Relaxed point defects in KAg3Si3Ge4S12 (P-43n)

Each is one defect in a periodic cell, named by the atoms that it adds and removes. Nearby atoms may have rearranged, and its site needn't be the most stable one. Unless it was free, the lattice is the bulk crystal's, which may come from another functional.

One Ge vacancy (Ag12Ge15K4S48Si12, net moment 2 μB), relaxed in r2SCAN+rVV10:
91
Lattice="10.0636 10.0636 0 10.0636 0 10.0636 -20.1272 -20.1272 -20.1272" pbc="T T T"
K -19.755 -19.755 -19.755
Ge -12.75 -12.79 -17.367
K -16.586 -16.586 -16.586
S -8.753 -9.125 -16.534
Si -7.624 -10.105 -15.061
Ag -10.064 -12.652 -15.038
S -6.414 -8.612 -14.09
S -11.561 -14.162 -13.681
S -8.739 -11.105 -13.522
Ge -7.269 -12.866 -12.793
Ge -2.727 -7.304 -12.75
Ag -5.03 -10.063 -12.559
Si -10.041 -15.091 -12.504
Ge -12.312 -12.312 -12.312
S -5.975 -6.385 -11.562
S -11.032 -16.578 -11.297
S -9.046 -13.605 -11.331
S -6.518 -11.407 -11.008
S -3.527 -8.75 -10.999
K -10.121 -10.121 -10.121
Ag -2.588 -4.974 -10.064
Ag -7.486 -15.153 -10.009
Si -5.007 -12.573 -10.043
Si -5.034 -7.556 -10.041
S -3.518 -11.375 -9.07
S -6.53 -8.732 -9.064
S 0.939 -6.471 -8.753
S -1.041 -3.459 -8.739
S -5.978 -13.744 -8.536
S -4.064 -6.369 -8.546
Ge -7.786 -12.294 -7.807
Ge -2.231 -7.764 -7.797
Si -0.041 -4.998 -7.624
Ag -5.03 -10.063 -7.502
Ge -7.277 -7.277 -7.277
S -1.233 -11.032 -6.515
S 1.331 0.999 -6.53
S -1.516 -5.954 -6.382
S 1.452 -4.027 -6.414
S -3.643 -8.564 -6
S 3.679 -1.499 -5.975
Ag 0.055 -7.486 -5.089
Si -2.44 -10.041 -5.027
K -4.979 -4.979 -4.979
Ag 0.001 -2.495 -5.03
Si 2.508 0.022 -5.034
S -3.618 -11.561 -4.098
S 3.694 1.518 -4.064
S 1.527 -5.978 -3.681
S -1.484 -4.029 -3.673
S -1.267 -9.046 -3.541
S 1.314 -0.935 -3.527
Ge -2.73 -7.269 -2.802
Ge 2.76 -2.687 -2.727
Ag 5.09 0 -2.588
Si 0.02 -5.007 -2.51
Ge 2.256 -7.786 -2.23
Ge -2.222 -2.222 -2.222
Ge 2.3 2.266 -2.231
S 5.965 -3.618 -1.497
S 4.11 3.681 -1.516
S -0.944 -6.518 -1.344
S 0.994 -3.518 -1.311
S 3.549 -1.233 -0.968
S 6.605 1.325 -1.041
Ag 2.562 -5.03 0.001
Si 5.036 -2.44 0.023
Si 5.066 2.44 -0.041
Ag 7.569 5.034 0.001
S 3.593 1.31 0.939
S 6.522 -1.267 1.017
S 11.063 3.534 1.331
S 9.128 6.537 1.314
S 4.063 -3.643 1.5
S 6.037 3.649 1.452
Ge 7.834 2.256 2.278
Ge 12.33 7.833 2.3
Si 10.086 5.03 2.508
Ag 4.974 0.055 2.578
Ge 7.261 -2.73 2.795
S 8.72 -0.944 3.546
S 8.565 4.088 3.679
S 11.581 6 3.694
S 6.383 1.527 4.086
S 13.745 8.548 4.11
Ag 10.065 2.562 5.033
Si 7.554 0.02 5.056
S 6.391 -1.484 6.035
S 11.563 4.063 6.421
S 8.753 0.994 6.545
S 16.098 6.391 8.58
